Relaxed point defects in ZnMgSiO4 (Pnma)

Each is one defect in a periodic cell, named by the atoms that it adds and removes. Nearby atoms may have rearranged, and its site needn't be the most stable one. Unless it was free, the lattice is the bulk crystal's, which may come from another functional.

Mg in place of one O atom (Mg17O63Si16Zn16, charge +3, atomic moments summing to 0.5 μB), loosely relaxed in r2SCAN:
112
Lattice="0 -5.9802 -9.5501 0 5.9802 -9.5501 10.2555 -5.9802 0" pbc="T T T"
Zn 5.174 -2.942 -16.691
Mg 7.94 -4.507 -16.647
Mg 2.36 -1.614 -16.585
O 8.575 -6.189 -15.692
O 0.574 -1.491 -15.721
O 6.102 -4.483 -15.61
O 8.469 -2.816 -15.621
O 3.431 -0.199 -15.37
O 1.023 1.46 -15.373
O 3.487 -2.785 -15.333
O 5.703 -1.447 -15.338
Si 4.194 -1.467 -14.647
Mg 2.85 -4.48 -14.364
Zn 0.029 -2.95 -14.304
Mg 7.406 -1.512 -14.25
Zn 0.057 -0.001 -14.328
Zn 10.124 -3.015 -14.169
Si 6.096 -4.492 -13.992
O 6.824 -5.787 -13.294
O 4.587 -4.483 -13.312
O 6.83 -3.202 -13.283
O 9.289 -7.427 -13.242
O 1.709 -3.142 -12.998
O 4.198 -1.453 -13.034
O 1.686 2.826 -12.983
O 9.738 -4.509 -12.9
O 1.74 0.226 -12.944
Si 1.009 -4.433 -12.272
Si 1.016 1.515 -12.25
Mg 7.94 -4.514 -11.987
Zn 5.174 -2.967 -11.964
Mg 2.328 -1.477 -11.984
Zn 5.122 -5.937 -11.935
Zn 5.122 0.054 -11.948
Si 9.266 -7.42 -11.623
Si 9.313 -1.416 -11.597
O 0.598 4.593 -11.078
O 8.546 -2.747 -11.006
O 8.511 -8.712 -10.933
O 8.57 -6.125 -10.89
O 0.534 -1.488 -10.943
O 6.145 -4.502 -10.838
O 8.615 -0.144 -10.842
O 6.104 1.552 -10.826
O 5.588 -7.506 -10.552
O 3.439 -6.084 -10.6
O 1.02 -4.442 -10.641
O 3.501 -2.76 -10.649
O 5.721 -1.443 -10.602
O 3.454 -0.199 -10.601
O 1.028 1.58 -10.612
O 3.196 3.307 -10.454
Si 4.085 -7.4 -9.866
Si 4.216 -1.482 -9.929
Mg 1.318 3.425 -9.792
Zn 10.129 -9.026 -9.693
Mg 2.908 -4.361 -9.656
Mg 7.377 -1.234 -9.564
Zn 0.072 -0.047 -9.581
Mg 7.394 -7.432 -9.544
Mg 2.925 1.343 -9.52
Zn 0.174 -5.94 -9.393
Zn 8.909 -3.358 -9.261
Si 6.159 -4.486 -9.221
Si 6.114 1.591 -9.203
O 7.011 -3.199 -8.625
O 6.815 -9.079 -8.49
O 9.2 -7.492 -8.507
O 6.851 -5.768 -8.468
O 4.662 -4.397 -8.536
O 9.269 -1.525 -8.462
O 6.869 0.313 -8.494
O 4.608 1.541 -8.521
O 4.252 -1.471 -8.305
O 4.09 -7.389 -8.242
O 1.984 -3.315 -8.216
O 1.68 0.132 -8.205
O 9.808 -10.272 -8.096
O 9.701 -4.596 -8.111
O 1.779 2.698 -8.085
Si 0.981 1.423 -7.47
Mg 2.466 -1.473 -7.278
Zn 5.113 -5.952 -7.163
Si 0.824 -3.74 -7.203
Zn 5.183 0.022 -7.159
Zn 5.076 -3.014 -7.117
Mg 7.961 -4.602 -6.961
Si 9.219 -7.607 -6.902
Si 9.305 -1.5 -6.82
O 0.552 -2.11 -6.548
O 8.776 -6.259 -6.099
O 6.138 -4.478 -6.055
O 8.611 -2.822 -6.136
O 0.964 1.416 -5.858
O 3.441 -2.781 -5.818
O 5.688 -1.502 -5.81
O 3.437 -0.204 -5.845
Si 4.176 -1.483 -5.129
Mg 2.853 -4.485 -4.791
Mg 7.445 -1.47 -4.759
Zn 10.152 -5.87 -4.677
Si 6.135 -4.462 -4.428
O 4.62 -4.442 -3.756
O 9.27 -7.419 -3.681
O 6.88 -5.747 -3.738
O 6.865 -3.159 -3.747
O 4.174 -1.48 -3.502
O 1.697 0.264 -3.483
O 9.722 -4.42 -3.345
Mg 2.341 -1.396 -2.6
Zn 5.269 -2.904 -2.444
Mg 7.963 -4.453 -2.343

Mg in place of one Si atom (Mg17O64Si15Zn16, charge -1, atomic moments summing to 0.9 μB), relaxed in r2SCAN:
112
Lattice="0 -5.9802 -9.5501 0 5.9802 -9.5501 10.2555 -5.9802 0" pbc="T T T"
Mg 2.276 -1.488 -16.812
Mg 7.978 -4.485 -16.719
Zn 5.138 -2.981 -16.712
O 8.539 -6.176 -15.683
O 0.536 -1.497 -15.716
O 6.114 -4.486 -15.608
O 3.433 -2.789 -15.395
O 3.413 -0.189 -15.384
O 5.661 -1.482 -15.336
O 0.944 1.495 -15.117
Si 4.132 -1.487 -14.685
Mg 2.839 -4.486 -14.393
Zn 0.008 -2.974 -14.341
Mg 7.422 -1.496 -14.289
Zn 0.001 0.023 -14.284
Zn 0.002 2.968 -14.283
Si 6.119 -4.486 -13.987
O 6.827 -5.783 -13.276
O 4.592 -4.487 -13.334
O 6.827 -3.189 -13.276
O 9.278 -7.457 -13.208
O 4.144 -1.493 -13.063
O 1.703 -3.183 -13.03
O 1.729 0.192 -12.863
O 1.728 2.798 -12.863
O 9.709 -4.486 -12.816
Si 0.984 -4.485 -12.333
Si 0.988 1.495 -12.211
Zn 5.13 -5.98 -11.95
Mg 2.301 -1.514 -11.961
Mg 7.96 -4.486 -11.858
Zn 5.129 -2.996 -11.95
Zn 5.118 -0.004 -11.94
Si 9.274 -7.476 -11.583
Si 9.273 -1.495 -11.583
O 8.562 -8.779 -10.892
O 8.544 -6.195 -10.868
O 8.544 -2.776 -10.868
O 0.536 -1.511 -10.916
O 8.56 -0.192 -10.894
O 0.535 4.501 -10.916
O 6.119 -4.487 -10.824
O 6.099 1.495 -10.83
O 1 -4.484 -10.734
O 5.687 -7.481 -10.573
O 3.477 -6.168 -10.647
O 3.477 -2.805 -10.647
O 5.687 -1.492 -10.575
O 3.444 -0.208 -10.579
O 0.98 1.494 -10.583
O 3.444 3.197 -10.579
Si 4.165 -7.459 -9.901
Si 4.165 -1.513 -9.903
Mg 2.771 -4.486 -9.612
Mg 2.832 1.495 -9.578
Mg 7.429 -7.478 -9.503
Zn 0.056 -5.964 -9.531
Zn 0.056 -3.006 -9.531
Mg 7.428 -1.492 -9.504
Zn 0.007 -0.019 -9.531
Zn 0.007 3.005 -9.533
Si 6.099 -4.486 -9.203
Si 6.094 1.495 -9.208
O 6.801 -9.164 -8.505
O 6.816 -5.779 -8.493
O 4.572 -4.485 -8.55
O 6.816 -3.193 -8.494
O 6.801 0.194 -8.506
O 4.579 1.496 -8.531
O 9.592 -10.465 -8.405
O 9.246 -7.456 -8.434
O 1.725 -5.949 -8.445
O 1.727 -3.021 -8.445
O 9.247 -1.516 -8.436
O 4.181 -7.464 -8.28
O 4.18 -1.507 -8.281
O 9.708 -4.486 -8.153
O 1.7 0.206 -8.209
O 1.7 2.783 -8.209
Si 0.978 1.495 -7.506
Mg 1.034 -4.485 -7.404
Mg 2.276 -1.501 -7.262
Zn 5.107 -5.966 -7.163
Zn 5.109 -3.003 -7.167
Zn 5.137 -0.01 -7.165
Mg 7.956 -4.485 -7.113
Si 9.269 -7.48 -6.816
Si 9.269 -1.49 -6.817
O 0.537 -1.493 -6.166
O 8.538 -8.774 -6.132
O 8.552 -6.185 -6.097
O 8.551 -2.785 -6.097
O 6.105 -4.484 -6.046
O 0.985 1.496 -5.887
O 3.413 -2.804 -5.837
O 5.661 -1.509 -5.788
O 3.433 -0.203 -5.846
Si 4.132 -1.506 -5.136
Mg 2.785 -4.486 -4.752
Zn 0.01 -0.017 -4.791
Mg 7.421 -1.495 -4.739
Si 6.107 -4.485 -4.424
O 4.587 -4.485 -3.759
O 9.278 -7.494 -3.659
O 6.827 -5.781 -3.723
O 6.826 -3.189 -3.722
O 4.143 -1.501 -3.514
O 1.703 0.193 -3.479
O 9.712 -4.486 -3.438
Zn 5.117 -2.986 -2.389
Mg 2.3 -1.477 -2.411
Mg 7.973 -4.485 -2.34

Zn in place of one O atom (Mg16O63Si16Zn17, charge +2), loosely relaxed in r2SCAN:
112
Lattice="0 -5.9802 -9.5501 0 5.9802 -9.5501 10.2555 -5.9802 0" pbc="T T T"
Mg 7.944 -4.47 -16.659
Zn 5.03 -3.043 -16.713
Mg 2.253 -1.575 -16.745
O 0.543 -1.414 -15.734
O 8.547 -6.117 -15.642
O 6.087 -4.482 -15.584
O 3.397 -2.726 -15.392
O 3.514 -0.12 -15.41
O 1.008 1.557 -15.43
O 5.712 -1.623 -15.233
Si 4.149 -1.45 -14.681
Mg 2.825 -4.462 -14.367
Zn 10.25 -8.939 -14.346
Zn 10.239 -5.936 -14.319
Zn 10.252 -2.989 -14.325
Mg 7.462 -1.597 -14.103
Si 6.084 -4.501 -13.961
O 4.557 -4.463 -13.314
O 9.287 -7.463 -13.231
O 6.78 -5.803 -13.246
O 6.821 -3.242 -13.198
O 4.114 -1.455 -13.065
O 1.664 -3.167 -12.992
O 1.696 0.239 -13.001
O 1.665 2.824 -12.982
O 9.691 -4.474 -12.941
Si 0.925 -4.463 -12.32
Si 0.957 1.517 -12.279
Mg 2.277 -1.452 -12
Zn 5.102 -5.99 -11.947
Mg 7.936 -4.5 -11.862
Zn 5.095 -2.989 -11.94
Zn 5.113 0.013 -11.926
Si 9.285 -7.468 -11.612
Si 9.253 -1.504 -11.579
O 8.574 -8.775 -10.907
O 8.542 -6.192 -10.898
O 8.534 -2.792 -10.866
O 0.543 -1.472 -10.934
O 8.491 -0.204 -10.917
O 0.507 4.533 -10.893
O 5.971 -4.506 -10.753
O 6.094 1.506 -10.823
O 0.87 -4.477 -10.693
O 0.962 1.511 -10.659
O 5.637 -7.487 -10.565
O 3.405 -6.16 -10.577
O 3.422 -2.804 -10.594
O 5.647 -1.5 -10.577
O 3.412 -0.208 -10.6
O 3.389 3.192 -10.606
Si 4.117 -7.486 -9.91
Si 4.134 -1.496 -9.895
Mg 2.648 -4.439 -9.819
Mg 7.426 -7.54 -9.606
Zn 10.224 -5.962 -9.566
Zn 10.03 0.071 -9.606
Mg 2.815 1.482 -9.61
Zn 0.026 3.021 -9.552
Zn -0.001 -2.939 -9.546
Mg 7.367 -1.517 -9.518
Si 6.096 1.499 -9.202
Si 5.98 -4.557 -9.134
O 6.887 -5.817 -8.576
O 6.812 -9.163 -8.488
O 9.248 -7.501 -8.452
O 6.694 -3.227 -8.458
O 6.817 0.2 -8.499
O 4.569 1.495 -8.538
O 9.234 -1.477 -8.44
O 4.109 -7.445 -8.277
O 4.15 -1.525 -8.271
O 9.784 -10.549 -8.162
O 9.713 -4.469 -8.187
O 1.657 -3.106 -8.246
O 1.686 0.206 -8.228
O 1.692 2.793 -8.225
O 1.982 -5.634 -8.126
Zn 4.025 -5.431 -7.71
Si 1.039 -4.427 -7.496
Si 0.978 1.496 -7.519
Mg 8.045 -4.261 -7.166
Mg 2.287 -1.445 -7.213
Zn 5.146 -0.017 -7.16
Zn 5.133 -2.986 -7.106
Si 9.242 -7.486 -6.834
Zn 6.435 -6.311 -6.809
Si 9.269 -1.41 -6.818
O 8.385 -6.213 -6.217
O 0.488 -1.408 -6.15
O 8.566 -8.782 -6.093
O 8.566 -2.707 -6.1
O 6.205 -4.468 -6.027
O 0.964 1.519 -5.896
O 3.429 -2.791 -5.838
O 5.66 -1.497 -5.769
O 3.411 -0.192 -5.83
Si 4.13 -1.482 -5.116
Mg 2.825 -4.444 -4.762
Mg 7.419 -1.477 -4.71
Zn 0.081 -0.021 -4.749
Si 6.128 -4.469 -4.396
O 4.597 -4.462 -3.769
O 9.285 -7.475 -3.654
O 6.816 -5.798 -3.728
O 6.84 -3.178 -3.697
O 9.679 -4.501 -3.459
O 4.11 -1.49 -3.495
O 1.691 0.222 -3.429
Mg 7.947 -4.469 -2.356
Zn 5.104 -2.984 -2.39
Mg 2.262 -1.485 -2.423

Zn in place of one O atom (Mg16O63Si16Zn17, charge +4), loosely relaxed in r2SCAN:
112
Lattice="0 -5.9802 -9.5501 0 5.9802 -9.5501 10.2555 -5.9802 0" pbc="T T T"
Zn 5.198 -2.947 -16.68
Mg 7.928 -4.495 -16.629
Mg 2.402 -1.697 -16.512
O 0.599 -1.441 -15.755
O 8.585 -6.16 -15.669
O 6.109 -4.49 -15.599
O 8.499 -2.813 -15.621
O 3.443 -0.222 -15.374
O 1.026 1.475 -15.365
O 3.524 -2.812 -15.304
O 5.723 -1.449 -15.348
Si 4.224 -1.473 -14.639
Mg 2.862 -4.494 -14.338
Zn 0.033 -2.95 -14.312
Zn 0.055 -0.002 -14.324
Zn 10.107 -3.036 -14.167
Mg 7.412 -1.512 -14.244
Si 6.107 -4.501 -13.979
O 9.297 -7.453 -13.251
O 6.831 -5.799 -13.285
O 4.598 -4.499 -13.289
O 6.847 -3.208 -13.282
O 1.707 -3.157 -12.975
O 4.216 -1.456 -13.03
O 1.757 0.226 -12.981
O 9.735 -4.538 -12.906
O 1.647 2.85 -12.936
Si 0.991 -4.439 -12.258
Si 1.017 1.491 -12.27
Mg 7.945 -4.534 -11.973
Zn 5.177 -2.978 -11.967
Mg 2.336 -1.472 -11.999
Zn 5.138 0.05 -11.954
Zn 5.156 -5.962 -11.928
Si 9.27 -7.441 -11.631
Si 9.3 -1.442 -11.595
O 8.588 -2.783 -10.998
O 0.544 -1.485 -10.955
O 0.567 4.671 -10.951
O 8.533 -8.735 -10.924
O 8.564 -6.152 -10.897
O 8.526 -0.172 -10.889
O 6.151 -4.508 -10.836
O 6.096 1.558 -10.825
O 3.486 -2.755 -10.663
O 3.364 -6.117 -10.554
O 0.985 -4.477 -10.614
O 5.713 -1.463 -10.613
O 3.462 -0.205 -10.618
O 1.042 1.492 -10.631
O 5.572 -7.492 -10.54
O 3.229 3.264 -10.472
Si 4.07 -7.417 -9.853
Si 4.21 -1.486 -9.936
Zn 1.293 3.323 -9.878
Zn 10.187 -8.962 -9.68
Mg 2.947 -4.342 -9.679
Zn 10.01 -11.743 -9.553
Zn 0.04 -0.036 -9.592
Mg 7.395 -7.434 -9.549
Mg 7.312 -1.267 -9.541
Mg 2.947 1.316 -9.531
Si 6.188 -4.48 -9.22
Zn 8.988 -3.269 -9.215
Si 6.116 1.594 -9.201
O 7.056 -3.194 -8.632
O 6.818 -9.076 -8.484
O 9.208 -7.493 -8.511
O 6.859 -5.771 -8.462
O 4.684 -4.388 -8.543
O 9.307 -1.402 -8.468
O 6.887 0.321 -8.5
O 4.613 1.54 -8.508
O 4.251 -1.468 -8.311
O 4.036 -7.391 -8.231
O 1.996 -3.356 -8.225
O 1.702 0.167 -8.205
O 9.837 -10.311 -8.104
O 9.704 -4.597 -8.117
O 1.727 2.758 -8.107
Si 0.978 1.44 -7.475
Mg 2.477 -1.455 -7.276
Zn 5.123 -5.955 -7.169
Si 0.835 -3.728 -7.195
Zn 5.067 -3.016 -7.112
Zn 5.175 0.026 -7.145
Mg 7.965 -4.592 -6.97
Si 9.235 -7.596 -6.905
Si 9.32 -1.45 -6.82
O 0.571 -2.105 -6.581
O 8.639 -2.794 -6.174
O 8.805 -6.25 -6.098
O 6.143 -4.469 -6.064
O 0.983 1.46 -5.863
O 3.433 -2.781 -5.814
O 5.68 -1.504 -5.807
O 3.432 -0.205 -5.833
Si 4.169 -1.485 -5.117
Mg 2.866 -4.502 -4.807
Mg 7.442 -1.47 -4.761
Zn 10.168 -5.863 -4.68
Si 6.13 -4.459 -4.438
O 4.617 -4.444 -3.765
O 6.857 -3.157 -3.751
O 9.305 -7.429 -3.668
O 6.878 -5.746 -3.75
O 4.167 -1.48 -3.489
O 1.673 0.252 -3.469
O 9.712 -4.428 -3.341
Mg 2.34 -1.381 -2.572
Mg 7.932 -4.427 -2.378
Zn 5.237 -2.919 -2.436

Zn in place of one O atom (Mg16O63Si16Zn17, charge -2), loosely relaxed in r2SCAN:
112
Lattice="0 -5.9802 -9.5501 0 5.9802 -9.5501 10.2555 -5.9802 0" pbc="T T T"
Zn 5.383 -2.996 -16.659
Mg 7.995 -4.507 -16.648
Mg 2.456 -1.863 -16.591
O 0.551 -1.576 -15.783
O 8.595 -6.205 -15.629
O 6.134 -4.542 -15.593
O 0.986 1.486 -15.509
O 3.524 -2.874 -15.256
O 5.712 -1.482 -15.264
O 3.427 -0.286 -15.335
Si 4.206 -1.532 -14.613
Zn 0.043 0.004 -14.37
Mg 2.834 -4.55 -14.346
Mg 7.427 -1.472 -14.286
Si 6.095 -4.528 -13.966
O 6.839 -5.799 -13.26
O 4.586 -4.537 -13.302
O 6.792 -3.205 -13.309
O 9.286 -7.453 -13.221
O 9.732 -4.435 -12.959
O 1.699 -3.169 -13.046
O 4.182 -1.489 -13
O 1.661 0.172 -13.026
Si 0.992 -4.456 -12.292
Si 1.009 1.522 -12.3
Mg 2.274 -1.476 -11.995
Zn 5.101 -6.008 -11.878
Mg 7.964 -4.464 -11.911
Zn 5.202 -2.969 -11.937
Zn 5.128 0.044 -11.944
Si 9.216 -1.578 -11.677
Si 9.266 -7.451 -11.599
O 0.508 4.124 -11.355
O 8.31 -2.73 -11.007
O 8.517 -8.735 -10.916
O 8.532 -6.151 -10.914
O 0.522 -1.46 -10.939
O 8.634 -0.2 -10.937
O 6.107 -4.466 -10.828
O 6.14 1.503 -10.831
O 3.406 -6.055 -10.717
O 1.049 -4.34 -10.697
O 3.452 -2.69 -10.673
O 1.052 1.481 -10.687
O 5.681 -1.446 -10.566
O 3.449 -0.139 -10.624
O 3.375 3.225 -10.58
O 5.524 -7.409 -10.475
Si 4.164 -1.425 -9.922
Si 3.882 -7.375 -9.704
Mg 2.891 -4.249 -9.696
Zn 10.159 -5.828 -9.611
Mg 2.843 1.483 -9.593
Mg 7.342 -7.481 -9.519
Zn 0.008 -2.92 -9.545
Mg 7.403 -1.608 -9.538
Zn 9.863 0.018 -9.389
Zn 0.703 3.667 -9.438
Si 6.106 -4.505 -9.209
Si 6.146 1.456 -9.21
Zn 1.832 -6.348 -8.823
O 4.577 -4.486 -8.575
O 4.632 1.432 -8.555
O 6.909 -9.235 -8.515
O 9.218 -7.439 -8.46
O 6.841 -5.771 -8.497
O 6.775 -3.208 -8.472
O 6.871 0.158 -8.523
O 9.006 -1.652 -8.364
O 1.701 -3.122 -8.279
O 4.15 -1.496 -8.306
O 9.672 -10.308 -8.15
O 1.646 0.058 -8.234
O 4.454 -7.634 -8.139
O 9.714 -4.53 -8.112
O 1.853 2.557 -8.12
Si 1.03 -4.503 -7.617
Si 0.958 1.344 -7.499
Zn 5.066 -5.985 -7.164
Zn 5.136 -3.003 -7.187
Mg 2.28 -1.532 -7.211
Zn 5.124 -0.018 -7.188
Mg 7.964 -4.49 -7.128
Si 9.237 -7.477 -6.843
Si 9.232 -1.569 -6.794
O 0.508 -1.518 -6.169
O 8.501 -8.759 -6.127
O 8.531 -6.18 -6.12
O 6.078 -4.491 -6.038
O 8.545 -2.836 -5.999
O 3.462 -2.818 -5.88
O 0.99 1.414 -5.87
O 5.688 -1.496 -5.804
O 3.43 -0.235 -5.844
Si 4.164 -1.526 -5.147
Mg 2.823 -4.52 -4.861
Zn 10.212 -5.994 -4.761
Zn 0.005 -2.998 -4.817
Zn 0.002 2.965 -4.775
Mg 7.431 -1.502 -4.7
Si 6.083 -4.453 -4.412
O 9.172 -7.453 -3.758
O 4.565 -4.477 -3.756
O 6.828 -5.739 -3.713
O 6.788 -3.158 -3.702
O 1.794 -3.261 -3.562
O 4.143 -1.525 -3.535
O 1.688 0.216 -3.453
O 9.716 -4.465 -3.393
Mg 2.316 -1.52 -2.519
Mg 7.968 -4.47 -2.36
Zn 5.078 -2.933 -2.255

Zn in place of one O atom (Mg16O63Si16Zn17, charge -4), loosely relaxed in r2SCAN:
112
Lattice="0 -5.9802 -9.5501 0 5.9802 -9.5501 10.2555 -5.9802 0" pbc="T T T"
Zn 0.025 0.006 -19.038
Mg 2.293 -1.488 -16.823
Zn 5.183 -2.999 -16.705
Mg 7.98 -4.481 -16.647
O 8.261 -6.428 -15.916
O 0.513 -1.698 -15.857
O 6.007 -4.496 -15.667
O 3.405 -2.759 -15.402
O 3.47 -0.18 -15.379
O 5.665 -1.488 -15.309
Zn 0.574 0.172 -14.858
Si 4.142 -1.502 -14.673
Mg 2.921 -4.494 -14.4
Zn 0.01 -2.954 -14.32
Mg 7.463 -1.536 -14.275
Zn 8.907 -4.511 -14.233
Si 6.482 -4.499 -14.03
O 4.699 -4.495 -13.424
O 9.213 -7.576 -13.187
O 6.711 -5.93 -13.115
O 6.719 -3.071 -13.116
O 4.102 -1.465 -13.057
O 1.762 -3.203 -12.991
O 1.77 2.738 -12.986
O 1.811 0.229 -12.936
O 9.676 -4.51 -12.353
Si 1.027 -4.498 -12.308
Si 1.006 1.48 -12.24
Zn 5.044 -5.929 -12.032
Zn 5.053 -3.06 -12.029
Mg 2.293 -1.484 -11.985
Zn 5.187 -0.056 -11.946
Mg 7.885 -4.499 -11.674
Si 9.259 -7.508 -11.589
Si 9.258 -1.485 -11.591
O 0.546 -1.484 -10.958
O 0.546 4.449 -10.961
O 6.127 1.482 -10.871
O 8.616 -8.84 -10.843
O 8.487 -6.281 -10.815
O 6.08 -4.498 -10.758
O 8.486 -2.714 -10.822
O 8.616 -0.154 -10.845
O 1.013 -4.499 -10.697
O 3.492 -6.169 -10.627
O 3.488 -2.819 -10.628
O 5.704 -1.495 -10.55
O 3.458 -0.236 -10.594
O 1.179 1.495 -10.602
O 3.448 3.209 -10.608
O 5.704 -7.509 -10.545
Si 4.188 -7.473 -9.911
Si 4.192 -1.521 -9.906
Mg 2.818 -4.495 -9.608
Zn 0.085 0.006 -9.604
Mg 2.89 1.488 -9.59
Zn 0.075 2.967 -9.603
Mg 7.454 -7.494 -9.494
Zn 0.024 -3.017 -9.49
Mg 7.449 -1.501 -9.502
Si 6.086 -4.497 -9.158
Si 6.115 1.483 -9.248
O 6.832 -9.187 -8.565
O 6.819 0.186 -8.565
O 4.603 1.492 -8.591
O 9.31 -7.387 -8.501
O 6.82 -5.79 -8.464
O 4.574 -4.494 -8.495
O 6.82 -3.204 -8.466
O 9.293 -1.599 -8.507
O 1.761 -3.187 -8.362
O 4.179 -7.48 -8.284
O 1.757 -5.79 -8.344
O 4.183 -1.513 -8.28
O 9.776 -4.488 -8.199
O 1.772 0.203 -8.236
O 1.778 2.768 -8.238
O 9.792 -10.479 -8.118
Si 1.042 1.489 -7.512
Si 1.123 -4.479 -7.38
Mg 2.289 -1.519 -7.27
Zn 5.186 -0.012 -7.156
Zn 5.143 -5.999 -7.135
Mg 7.989 -4.493 -7.145
Zn 5.139 -2.996 -7.134
Si 9.225 -7.359 -6.873
Si 9.215 -1.625 -6.879
O 8.237 -8.515 -6.376
O 0.52 -1.322 -6.282
O 8.588 -6.05 -6.105
O 8.568 -2.925 -6.105
O 6.116 -4.495 -6.039
O 3.407 -0.25 -5.851
O 1.061 1.489 -5.895
O 3.456 -2.83 -5.828
O 5.662 -1.529 -5.76
Zn 0.539 -3.227 -5.334
Si 4.137 -1.512 -5.126
Zn 0.014 -0.053 -4.766
Mg 2.94 -4.502 -4.745
Mg 7.464 -1.478 -4.728
Si 6.156 -4.496 -4.421
O 6.863 -5.79 -3.72
O 4.647 -4.494 -3.74
O 6.864 -3.201 -3.722
O 9.211 -7.394 -3.638
O 4.097 -1.552 -3.51
O 9.766 -4.493 -3.416
O 1.756 0.184 -3.442
Zn 5.209 -2.949 -2.4
Mg 2.286 -1.543 -2.447
Mg 8.028 -4.499 -2.345

Zn in place of one O atom (Mg16O63Si16Zn17, charge +3, atomic moments summing to 0.5 μB), loosely relaxed in r2SCAN:
112
Lattice="0 -5.9802 -9.5501 0 5.9802 -9.5501 10.2555 -5.9802 0" pbc="T T T"
Zn 5.163 -2.947 -16.691
Mg 7.935 -4.505 -16.645
Mg 2.353 -1.605 -16.598
O 8.568 -6.172 -15.657
O 0.567 -1.478 -15.733
O 6.097 -4.483 -15.608
O 8.47 -2.81 -15.624
O 3.429 -0.199 -15.377
O 1.021 1.465 -15.368
O 3.477 -2.779 -15.336
O 5.698 -1.449 -15.343
Si 4.191 -1.465 -14.649
Mg 2.851 -4.479 -14.362
Zn 0.03 -2.951 -14.308
Mg 7.4 -1.513 -14.256
Zn 0.052 0.002 -14.32
Zn 10.121 -3.019 -14.172
Si 6.096 -4.491 -13.99
O 6.821 -5.786 -13.289
O 4.586 -4.482 -13.308
O 6.832 -3.202 -13.283
O 9.291 -7.437 -13.24
O 1.707 -3.148 -12.994
O 4.195 -1.453 -13.036
O 1.684 2.827 -12.981
O 9.737 -4.509 -12.896
O 1.74 0.226 -12.949
Si 1.005 -4.439 -12.269
Si 1.017 1.515 -12.251
Mg 7.942 -4.518 -11.977
Zn 5.175 -2.967 -11.964
Mg 2.326 -1.478 -11.984
Zn 5.13 -5.941 -11.935
Zn 5.122 0.05 -11.949
Si 9.269 -7.431 -11.621
Si 9.298 -1.425 -11.605
O 0.597 4.595 -11.092
O 8.549 -2.754 -11.008
O 8.513 -8.722 -10.931
O 8.569 -6.136 -10.891
O 0.536 -1.495 -10.941
O 6.149 -4.503 -10.84
O 8.609 -0.153 -10.846
O 6.1 1.547 -10.825
O 3.496 -2.761 -10.651
O 5.595 -7.498 -10.554
O 3.431 -6.095 -10.6
O 1.019 -4.456 -10.637
O 5.721 -1.452 -10.6
O 3.456 -0.201 -10.603
O 1.038 1.558 -10.613
O 3.239 3.283 -10.479
Si 4.092 -7.403 -9.868
Si 4.214 -1.484 -9.93
Zn 1.329 3.476 -9.764
Zn 10.135 -9.031 -9.694
Mg 2.918 -4.364 -9.66
Zn 0.058 -0.043 -9.587
Mg 7.394 -7.438 -9.544
Mg 7.365 -1.241 -9.548
Mg 2.917 1.349 -9.538
Zn 0.151 -5.956 -9.4
Zn 8.999 -3.292 -9.254
Si 6.183 -4.483 -9.223
Si 6.106 1.589 -9.201
O 7.054 -3.212 -8.629
O 6.808 -9.081 -8.488
O 9.201 -7.496 -8.511
O 6.85 -5.778 -8.467
O 4.681 -4.389 -8.542
O 6.858 0.314 -8.489
O 4.598 1.54 -8.522
O 9.209 -1.458 -8.441
O 4.25 -1.473 -8.305
O 4.086 -7.389 -8.245
O 1.99 -3.33 -8.213
O 1.68 0.13 -8.208
O 9.814 -10.284 -8.095
O 9.707 -4.59 -8.111
O 1.793 2.695 -8.077
Si 0.981 1.415 -7.47
Mg 2.467 -1.475 -7.277
Zn 5.122 -5.953 -7.167
Si 0.824 -3.74 -7.202
Zn 5.175 0.023 -7.158
Zn 5.073 -3.016 -7.115
Mg 7.962 -4.584 -6.979
Si 9.222 -7.603 -6.906
Si 9.288 -1.477 -6.806
O 0.554 -2.109 -6.556
O 8.782 -6.252 -6.108
O 6.142 -4.475 -6.056
O 8.608 -2.809 -6.128
O 0.97 1.422 -5.859
O 3.441 -2.782 -5.819
O 5.687 -1.502 -5.809
O 3.435 -0.203 -5.844
Si 4.175 -1.482 -5.128
Mg 2.853 -4.488 -4.795
Zn 10.151 -5.868 -4.679
Mg 7.437 -1.471 -4.744
Si 6.135 -4.464 -4.429
O 4.618 -4.447 -3.76
O 9.268 -7.422 -3.688
O 6.878 -5.751 -3.739
O 6.859 -3.163 -3.741
O 4.177 -1.481 -3.503
O 1.693 0.258 -3.484
O 9.719 -4.425 -3.345
Mg 2.347 -1.401 -2.598
Zn 5.253 -2.915 -2.437
Mg 7.959 -4.456 -2.343
